Relaxed structures: FrKScAgCl6

In FrKScAgCl6, every Sc atom was replaced by Al, Ga, La or Lu. Each began in the structure of FrKScAgCl6, and the atoms and the lattice relaxed within its symmetry.

FrKScAgCl6 (F-43m), relaxed in HSE06 (VASP):
{"group": "F-43m", "cell": {"a": 10.502}, "sites": [["Ag", "4a", 0, 0, 0], ["Cl", "24f", 0, 0, 0.2626], ["Fr", "4c", 0.25, 0.25, 0.25], ["K", "4d", 0.25, 0.25, 0.75], ["Sc", "4b", 0, 0, 0.5]]}

FrKScAgCl6 (F-43m), relaxed in PBEsol (VASP):
{"group": "F-43m", "cell": {"a": 10.286}, "sites": [["Ag", "4a", 0, 0, 0], ["Cl", "24f", 0, 0, 0.2595], ["Fr", "4c", 0.25, 0.25, 0.25], ["K", "4d", 0.25, 0.25, 0.75], ["Sc", "4b", 0, 0, 0.5]]}

FrKScAgCl6 (F-43m), relaxed in r2SCAN (VASP):
{"group": "F-43m", "cell": {"a": 10.423}, "sites": [["Ag", "4a", 0, 0, 0], ["Cl", "24f", 0, 0, 0.2607], ["Fr", "4c", 0.25, 0.25, 0.25], ["K", "4d", 0.25, 0.25, 0.75], ["Sc", "4b", 0, 0, 0.5]]}

FrKScAgCl6 (F-43m), relaxed in SCAN (VASP):
{"group": "F-43m", "cell": {"a": 10.389}, "sites": [["Ag", "4a", 0, 0, 0], ["Cl", "24f", 0, 0, 0.2605], ["Fr", "4c", 0.25, 0.25, 0.25], ["K", "4d", 0.25, 0.25, 0.75], ["Sc", "4b", 0, 0, 0.5]]}

FrKScAgCl6 (F-43m), relaxed in TM (VASP):
{"group": "F-43m", "cell": {"a": 10.339}, "sites": [["Ag", "4a", 0, 0, 0], ["Cl", "24f", 0, 0, 0.2595], ["Fr", "4c", 0.25, 0.25, 0.25], ["K", "4d", 0.25, 0.25, 0.75], ["Sc", "4b", 0, 0, 0.5]]}

FrKAlAgCl6 (F-43m), relaxed in PBEsol (VASP):
{"group": "F-43m", "cell": {"a": 10.051}, "sites": [["Ag", "4a", 0, 0, 0], ["Al", "4b", 0, 0, 0.5], ["Cl", "24f", 0, 0, 0.2672], ["Fr", "4c", 0.25, 0.25, 0.25], ["K", "4d", 0.25, 0.25, 0.75]]}

FrKAlAgCl6 (F-43m), relaxed in r2SCAN (VASP):
{"group": "F-43m", "cell": {"a": 10.167}, "sites": [["Ag", "4a", 0, 0, 0], ["Al", "4b", 0, 0, 0.5], ["Cl", "24f", 0, 0, 0.2695], ["Fr", "4c", 0.25, 0.25, 0.25], ["K", "4d", 0.25, 0.25, 0.75]]}

FrKAlAgCl6 (F-43m), relaxed in SCAN (VASP):
{"group": "F-43m", "cell": {"a": 10.127}, "sites": [["Ag", "4a", 0, 0, 0], ["Al", "4b", 0, 0, 0.5], ["Cl", "24f", 0, 0, 0.2689], ["Fr", "4c", 0.25, 0.25, 0.25], ["K", "4d", 0.25, 0.25, 0.75]]}

FrKAlAgCl6 (F-43m), relaxed in TM (VASP):
{"group": "F-43m", "cell": {"a": 10.076}, "sites": [["Ag", "4a", 0, 0, 0], ["Al", "4b", 0, 0, 0.5], ["Cl", "24f", 0, 0, 0.2683], ["Fr", "4c", 0.25, 0.25, 0.25], ["K", "4d", 0.25, 0.25, 0.75]]}

FrKGaAgCl6 (F-43m), relaxed in PBEsol (VASP):
{"group": "F-43m", "cell": {"a": 10.098}, "sites": [["Ag", "4a", 0, 0, 0], ["Cl", "24f", 0, 0, 0.2636], ["Fr", "4c", 0.25, 0.25, 0.25], ["Ga", "4b", 0, 0, 0.5], ["K", "4d", 0.25, 0.25, 0.75]]}

FrKGaAgCl6 (F-43m), relaxed in r2SCAN (VASP):
{"group": "F-43m", "cell": {"a": 10.216}, "sites": [["Ag", "4a", 0, 0, 0], ["Cl", "24f", 0, 0, 0.266], ["Fr", "4c", 0.25, 0.25, 0.25], ["Ga", "4b", 0, 0, 0.5], ["K", "4d", 0.25, 0.25, 0.75]]}

FrKGaAgCl6 (F-43m), relaxed in SCAN (VASP):
{"group": "F-43m", "cell": {"a": 10.182}, "sites": [["Ag", "4a", 0, 0, 0], ["Cl", "24f", 0, 0, 0.2658], ["Fr", "4c", 0.25, 0.25, 0.25], ["Ga", "4b", 0, 0, 0.5], ["K", "4d", 0.25, 0.25, 0.75]]}

FrKGaAgCl6 (F-43m), relaxed in TM (VASP):
{"group": "F-43m", "cell": {"a": 10.139}, "sites": [["Ag", "4a", 0, 0, 0], ["Cl", "24f", 0, 0, 0.2646], ["Fr", "4c", 0.25, 0.25, 0.25], ["Ga", "4b", 0, 0, 0.5], ["K", "4d", 0.25, 0.25, 0.75]]}

FrKLaAgCl6 (F-43m), relaxed in PBEsol (VASP):
{"group": "F-43m", "cell": {"a": 10.795}, "sites": [["Ag", "4a", 0, 0, 0], ["Cl", "24f", 0, 0, 0.2468], ["Fr", "4c", 0.25, 0.25, 0.25], ["K", "4d", 0.25, 0.25, 0.75], ["La", "4b", 0, 0, 0.5]]}

FrKLaAgCl6 (F-43m), relaxed in r2SCAN (VASP):
{"group": "F-43m", "cell": {"a": 10.94}, "sites": [["Ag", "4a", 0, 0, 0], ["Cl", "24f", 0, 0, 0.2477], ["Fr", "4c", 0.25, 0.25, 0.25], ["K", "4d", 0.25, 0.25, 0.75], ["La", "4b", 0, 0, 0.5]]}

FrKLaAgCl6 (F-43m), relaxed in SCAN (VASP):
{"group": "F-43m", "cell": {"a": 10.908}, "sites": [["Ag", "4a", 0, 0, 0], ["Cl", "24f", 0, 0, 0.2477], ["Fr", "4c", 0.25, 0.25, 0.25], ["K", "4d", 0.25, 0.25, 0.75], ["La", "4b", 0, 0, 0.5]]}

FrKLaAgCl6 (F-43m), relaxed in TM (VASP):
{"group": "F-43m", "cell": {"a": 10.849}, "sites": [["Ag", "4a", 0, 0, 0], ["Cl", "24f", 0, 0, 0.2468], ["Fr", "4c", 0.25, 0.25, 0.25], ["K", "4d", 0.25, 0.25, 0.75], ["La", "4b", 0, 0, 0.5]]}

FrKLuAgCl6 (F-43m), relaxed in PBEsol (VASP):
{"group": "F-43m", "cell": {"a": 10.459}, "sites": [["Ag", "4a", 0, 0, 0], ["Cl", "24f", 0, 0, 0.2553], ["Fr", "4c", 0.25, 0.25, 0.25], ["K", "4d", 0.25, 0.25, 0.75], ["Lu", "4b", 0, 0, 0.5]]}

FrKLuAgCl6 (F-43m), relaxed in r2SCAN (VASP):
{"group": "F-43m", "cell": {"a": 10.592}, "sites": [["Ag", "4a", 0, 0, 0], ["Cl", "24f", 0, 0, 0.2566], ["Fr", "4c", 0.25, 0.25, 0.25], ["K", "4d", 0.25, 0.25, 0.75], ["Lu", "4b", 0, 0, 0.5]]}

FrKLuAgCl6 (F-43m), relaxed in SCAN (VASP):
{"group": "F-43m", "cell": {"a": 10.535}, "sites": [["Ag", "4a", 0, 0, 0], ["Cl", "24f", 0, 0, 0.2567], ["Fr", "4c", 0.25, 0.25, 0.25], ["K", "4d", 0.25, 0.25, 0.75], ["Lu", "4b", 0, 0, 0.5]]}

FrKLuAgCl6 (F-43m), relaxed in TM (VASP):
{"group": "F-43m", "cell": {"a": 10.501}, "sites": [["Ag", "4a", 0, 0, 0], ["Cl", "24f", 0, 0, 0.2556], ["Fr", "4c", 0.25, 0.25, 0.25], ["K", "4d", 0.25, 0.25, 0.75], ["Lu", "4b", 0, 0, 0.5]]}

FrKGaAgCl6 (F-43m), held on the lattice of FrKScAgCl6, relaxed in HSE06 (VASP):
{"group": "F-43m", "cell": {"a": 10.502}, "sites": [["Ag", "4a", 0, 0, 0], ["Cl", "24f", 0, 0, 0.2708], ["Fr", "4c", 0.25, 0.25, 0.25], ["Ga", "4b", 0, 0, 0.5], ["K", "4d", 0.25, 0.25, 0.75]]}

FrKGaAgCl6 (F-43m), held on the lattice of FrKScAgCl6, relaxed in PBEsol (VASP):
{"group": "F-43m", "cell": {"a": 10.287}, "sites": [["Ag", "4a", 0, 0, 0], ["Cl", "24f", 0, 0, 0.2656], ["Fr", "4c", 0.25, 0.25, 0.25], ["Ga", "4b", 0, 0, 0.5], ["K", "4d", 0.25, 0.25, 0.75]]}

FrKGaAgCl6 (F-43m), held on the lattice of FrKScAgCl6, relaxed in r2SCAN (VASP):
{"group": "F-43m", "cell": {"a": 10.423}, "sites": [["Ag", "4a", 0, 0, 0], ["Cl", "24f", 0, 0, 0.2684], ["Fr", "4c", 0.25, 0.25, 0.25], ["Ga", "4b", 0, 0, 0.5], ["K", "4d", 0.25, 0.25, 0.75]]}

FrKGaAgCl6 (F-43m), held on the lattice of FrKScAgCl6, relaxed in SCAN (VASP):
{"group": "F-43m", "cell": {"a": 10.39}, "sites": [["Ag", "4a", 0, 0, 0], ["Cl", "24f", 0, 0, 0.2679], ["Fr", "4c", 0.25, 0.25, 0.25], ["Ga", "4b", 0, 0, 0.5], ["K", "4d", 0.25, 0.25, 0.75]]}

FrKGaAgCl6 (F-43m), held on the lattice of FrKScAgCl6, relaxed in TM (VASP):
{"group": "F-43m", "cell": {"a": 10.339}, "sites": [["Ag", "4a", 0, 0, 0], ["Cl", "24f", 0, 0, 0.2667], ["Fr", "4c", 0.25, 0.25, 0.25], ["Ga", "4b", 0, 0, 0.5], ["K", "4d", 0.25, 0.25, 0.75]]}
